Relaxed structures from a DFT study of the bcc Mo(110) / I4/mmm Al4Ca(100) junction

They can include metastable forms and reference structures, such as a clean host or a free molecule. Learned potentials proposed many of the starting structures, and made any amorphous part.

The stack (60 Al, 15 Ca and 105 Mo atoms), relaxed in r2SCAN under constraints:
180
Lattice="12.0511 0 0 4.6028 12.1523 0 0 0 34" pbc="T T F"
Mo 4.7 0.289 6.5
Mo 2.05 0.868 6.5
Mo 11.451 1.447 6.5
Mo 8.801 2.025 6.5
Mo 6.151 2.604 6.5
Mo 3.501 3.183 6.5
Mo 12.902 3.761 6.5
Mo 10.252 4.34 6.5
Mo 7.602 4.919 6.5
Mo 4.952 5.497 6.5
Mo 2.301 6.076 6.5
Mo 11.702 6.655 6.5
Mo 9.052 7.234 6.5
Mo 6.402 7.812 6.5
Mo 3.752 8.391 6.5
Mo 13.153 8.97 6.5
Mo 10.503 9.548 6.5
Mo 7.853 10.127 6.5
Mo 5.203 10.706 6.5
Mo 14.604 11.284 6.5
Mo 11.953 11.863 6.5
Mo 0 0 8.734
Mo 9.401 0.579 8.734
Mo 6.751 1.157 8.734
Mo 4.101 1.736 8.734
Mo 1.451 2.315 8.734
Mo 10.852 2.893 8.734
Mo 8.201 3.472 8.734
Mo 5.551 4.051 8.734
Mo 2.901 4.629 8.734
Mo 12.302 5.208 8.734
Mo 9.652 5.787 8.734
Mo 7.002 6.366 8.734
Mo 4.352 6.944 8.734
Mo 13.753 7.523 8.734
Mo 11.103 8.102 8.734
Mo 8.452 8.68 8.734
Mo 5.802 9.259 8.734
Mo 15.203 9.838 8.734
Mo 12.553 10.416 8.734
Mo 9.903 10.995 8.734
Mo 7.253 11.574 8.734
Mo 4.703 0.291 10.973
Mo 2.048 0.865 10.976
Mo 11.443 1.446 10.976
Mo 8.798 2.017 10.975
Mo 6.155 2.6 10.978
Mo 3.501 3.18 10.967
Mo 12.896 3.757 10.966
Mo 10.242 4.337 10.977
Mo 7.602 4.915 10.965
Mo 4.955 5.497 10.96
Mo 2.303 6.075 10.964
Mo 11.704 6.658 10.962
Mo 9.061 7.236 10.966
Mo 6.406 7.818 10.969
Mo 3.754 8.395 10.967
Mo 13.157 8.978 10.97
Mo 10.507 9.556 10.975
Mo 7.856 10.129 10.974
Mo 5.197 10.71 10.976
Mo 14.604 11.287 10.983
Mo 11.957 11.868 10.984
Mo 9.403 0.57 13.237
Mo 6.744 1.16 13.226
Mo 4.088 1.748 13.205
Mo 1.441 2.3 13.192
Mo 10.832 2.898 13.212
Mo 8.199 3.473 13.227
Mo 5.543 4.053 13.191
Mo 2.892 4.624 13.173
Mo 12.291 5.193 13.176
Mo 9.662 5.791 13.193
Mo 7.026 6.386 13.175
Mo 4.355 6.947 13.19
Mo 13.758 7.516 13.179
Mo 11.115 8.118 13.187
Mo 8.477 8.678 13.198
Mo 5.814 9.246 13.212
Mo 15.2 9.845 13.226
Mo 12.558 10.431 13.215
Mo 9.909 10.997 13.215
Mo 7.255 11.575 13.198
Mo 4.609 12.14 13.211
Mo 7.612 4.889 15.319
Mo 4.973 5.51 15.298
Mo 11.721 6.632 15.332
Mo 4.694 0.296 15.403
Mo 2.044 0.882 15.444
Mo 11.439 1.475 15.396
Mo 3.498 3.201 15.388
Mo 12.9 3.774 15.353
Mo 2.304 6.069 15.383
Mo 9.086 7.261 15.409
Mo 6.415 7.825 15.373
Mo 3.762 8.328 15.396
Mo 13.161 8.971 15.394
Mo 10.519 9.555 15.431
Mo 7.842 10.123 15.404
Mo 5.194 10.713 15.414
Mo 8.788 1.981 15.456
Mo 6.125 2.602 15.475
Mo 10.204 4.38 15.525
Mo 14.618 11.27 15.476
Mo 11.967 11.874 15.474
Al 11.905 0.1 17.529
Al 4.388 1.823 17.547
Al 1.547 2.441 17.538
Al 7.784 3.292 17.545
Al 12.217 5.111 17.508
Al 13.908 7.698 17.548
Al 11.115 7.824 17.529
Al 10.515 2.662 17.597
Al 8.574 8.915 17.634
Al 12.798 10.362 17.606
Al 10.193 11.264 17.61
Al 7.287 11.553 17.553
Ca 7.226 6.207 17.857
Ca 3.495 5.042 18.098
Ca 5.029 9.152 18.167
Ca 7.981 0.861 19.695
Al 12.639 6.411 19.81
Al 4.486 0.083 19.906
Al 13.303 3.737 19.877
Al 6.107 4 19.898
Al 11.308 1.993 20.03
Al 3.713 2.641 19.969
Ca 9.724 4.847 19.996
Al 2.945 7.576 20.03
Al 14.238 10.124 19.962
Al 7.513 8.259 20.131
Al 6.879 10.823 20.081
Al 4.432 11.601 20.074
Al 5.354 6.628 20.164
Ca 10.828 9.272 20.229
Al 5.195 2.089 22.104
Al 11.374 6.622 22.147
Al 13.534 8.178 22.149
Al 10.451 0.021 22.18
Ca 1.818 1.082 22.216
Al 9.792 2.554 22.182
Al 7.43 3.475 22.155
Al 12 4.015 22.173
Ca 3.309 5.082 22.196
Al 6.799 6.033 22.221
Al 8.975 7.516 22.196
Ca 4.883 9.186 22.212
Al 8.312 10.133 22.189
Al 12.862 10.74 22.193
Al 10.483 11.695 22.165
Al 4.459 0.053 24.341
Ca 7.852 1.049 24.341
Al 11.245 2.045 24.341
Al 3.793 2.627 24.341
Al 1.395 3.521 24.341
Al 5.993 4.103 24.341
Ca 9.386 5.1 24.341
Al 12.78 6.096 24.341
Al 5.327 6.678 24.341
Al 2.929 7.572 24.341
Al 7.528 8.154 24.341
Ca 10.921 9.15 24.341
Al 14.314 10.146 24.341
Al 6.861 10.729 24.341
Al 4.463 11.623 24.341
Al 10.485 0.053 26.5
Ca 1.827 1.049 26.5
Al 5.22 2.045 26.5
Al 9.818 2.627 26.5
Al 7.42 3.521 26.5
Al 12.019 4.103 26.5
Ca 3.361 5.1 26.5
Al 6.754 6.096 26.5
Al 11.352 6.678 26.5
Al 8.955 7.572 26.5
Al 13.553 8.154 26.5
Ca 4.895 9.15 26.5
Al 8.288 10.146 26.5
Al 12.887 10.729 26.5
Al 10.489 11.623 26.5

One of the parted halves (105 Mo atoms), relaxed in r2SCAN with the first 42 atoms held:
105
Lattice="12.0511 0 0 4.6028 12.1523 0 0 0 34" pbc="T T F"
Mo 4.7 0.289 6.5
Mo 2.05 0.868 6.5
Mo 11.451 1.447 6.5
Mo 8.801 2.025 6.5
Mo 6.151 2.604 6.5
Mo 3.501 3.183 6.5
Mo 12.902 3.761 6.5
Mo 10.252 4.34 6.5
Mo 7.602 4.919 6.5
Mo 4.952 5.497 6.5
Mo 2.301 6.076 6.5
Mo 11.702 6.655 6.5
Mo 9.052 7.234 6.5
Mo 6.402 7.812 6.5
Mo 3.752 8.391 6.5
Mo 13.153 8.97 6.5
Mo 10.503 9.548 6.5
Mo 7.853 10.127 6.5
Mo 5.203 10.706 6.5
Mo 14.604 11.284 6.5
Mo 11.953 11.863 6.5
Mo 0 0 8.734
Mo 9.401 0.579 8.734
Mo 6.751 1.157 8.734
Mo 4.101 1.736 8.734
Mo 1.451 2.315 8.734
Mo 10.852 2.893 8.734
Mo 8.201 3.472 8.734
Mo 5.551 4.051 8.734
Mo 2.901 4.629 8.734
Mo 12.302 5.208 8.734
Mo 9.652 5.787 8.734
Mo 7.002 6.366 8.734
Mo 4.352 6.944 8.734
Mo 13.753 7.523 8.734
Mo 11.103 8.102 8.734
Mo 8.452 8.68 8.734
Mo 5.802 9.259 8.734
Mo 15.203 9.838 8.734
Mo 12.553 10.416 8.734
Mo 9.903 10.995 8.734
Mo 7.253 11.574 8.734
Mo 4.701 0.289 10.967
Mo 2.051 0.868 10.967
Mo 11.451 1.447 10.967
Mo 8.801 2.026 10.967
Mo 6.151 2.604 10.967
Mo 3.501 3.183 10.967
Mo 12.902 3.761 10.967
Mo 10.252 4.341 10.967
Mo 7.602 4.919 10.967
Mo 4.952 5.497 10.967
Mo 2.302 6.076 10.967
Mo 11.703 6.655 10.967
Mo 9.052 7.234 10.967
Mo 6.402 7.813 10.967
Mo 3.752 8.391 10.967
Mo 13.153 8.969 10.967
Mo 10.503 9.548 10.967
Mo 7.853 10.127 10.967
Mo 5.203 10.706 10.967
Mo 14.604 11.284 10.967
Mo 11.954 11.863 10.967
Mo 0.001 0 13.213
Mo 9.401 0.579 13.213
Mo 6.751 1.158 13.213
Mo 4.101 1.736 13.213
Mo 1.451 2.315 13.213
Mo 10.852 2.894 13.213
Mo 8.202 3.472 13.213
Mo 5.552 4.051 13.213
Mo 2.902 4.63 13.213
Mo 12.303 5.209 13.213
Mo 9.652 5.787 13.213
Mo 7.002 6.366 13.213
Mo 4.352 6.945 13.213
Mo 13.753 7.523 13.213
Mo 11.103 8.102 13.213
Mo 8.453 8.681 13.213
Mo 5.802 9.259 13.213
Mo 15.203 9.838 13.213
Mo 12.553 10.417 13.213
Mo 9.903 10.995 13.213
Mo 7.253 11.574 13.213
Mo 4.7 0.291 15.334
Mo 2.051 0.868 15.334
Mo 11.452 1.446 15.333
Mo 8.802 2.025 15.334
Mo 6.152 2.606 15.333
Mo 3.501 3.184 15.334
Mo 12.903 3.762 15.333
Mo 10.252 4.339 15.333
Mo 7.603 4.919 15.334
Mo 4.951 5.497 15.334
Mo 2.302 6.078 15.334
Mo 11.703 6.655 15.334
Mo 9.053 7.233 15.334
Mo 6.402 7.811 15.333
Mo 3.752 8.392 15.334
Mo 13.152 8.97 15.333
Mo 10.503 9.549 15.334
Mo 7.854 10.127 15.334
Mo 5.204 10.705 15.333
Mo 14.604 11.284 15.334
Mo 11.953 11.864 15.333

One of the parted halves (60 Al and 15 Ca atoms), relaxed in r2SCAN with the first 30 atoms held:
75
Lattice="12.0511 0 0 4.6028 12.1523 0 0 0 34" pbc="T T F"
Al 5.572 0.546 24.53
Al 3.175 1.44 24.53
Al 7.773 2.022 24.53
Ca 11.166 3.018 24.53
Al 2.508 4.015 24.53
Al 7.107 4.597 24.53
Al 4.709 5.491 24.53
Al 9.307 6.073 24.53
Ca 12.701 7.069 24.53
Al 4.043 8.065 24.53
Al 8.641 8.647 24.53
Al 6.243 9.542 24.53
Al 10.842 10.124 24.53
Ca 14.235 11.12 24.53
Al 5.577 12.116 24.53
Al 11.598 0.546 26.69
Al 9.2 1.44 26.69
Al 1.748 2.022 26.69
Ca 5.141 3.018 26.69
Al 8.534 4.015 26.69
Al 13.132 4.597 26.69
Al 10.735 5.491 26.69
Al 3.282 6.073 26.69
Ca 6.675 7.069 26.69
Al 10.068 8.065 26.69
Al 14.667 8.647 26.69
Al 12.269 9.542 26.69
Al 4.816 10.124 26.69
Ca 8.209 11.12 26.69
Al 11.602 12.116 26.69
Al 11.631 0.518 17.854
Al 9.168 1.467 17.854
Al 13.164 4.57 17.856
Al 10.701 5.519 17.852
Al 14.699 8.62 17.854
Al 12.236 9.569 17.854
Al 1.734 2.013 18.064
Al 8.546 4.024 18.062
Al 3.27 6.064 18.063
Al 10.08 8.076 18.061
Al 4.804 10.114 18.061
Al 11.616 12.126 18.064
Ca 5.142 3.018 18.171
Ca 6.676 7.068 18.17
Ca 8.21 11.121 18.171
Al 0.897 0.008 20.135
Al 7.851 1.978 20.135
Ca 11.165 3.019 20.15
Al 2.431 4.059 20.136
Al 9.386 6.029 20.134
Ca 12.7 7.069 20.15
Al 3.965 8.109 20.135
Al 10.92 10.08 20.135
Ca 14.236 11.121 20.15
Al 5.578 0.53 20.188
Al 3.17 1.457 20.188
Al 7.112 4.58 20.188
Al 4.705 5.508 20.188
Al 8.646 8.631 20.187
Al 6.239 9.558 20.187
Al 11.598 0.532 22.355
Al 9.201 1.453 22.355
Al 1.733 2.013 22.354
Ca 5.141 3.018 22.359
Al 8.549 4.024 22.354
Al 13.132 4.583 22.355
Al 10.735 5.504 22.355
Al 3.268 6.064 22.353
Ca 6.676 7.069 22.36
Al 10.082 8.074 22.353
Al 14.666 8.634 22.355
Al 12.269 9.555 22.355
Al 4.802 10.114 22.353
Ca 8.21 11.12 22.359
Al 11.617 12.125 22.354
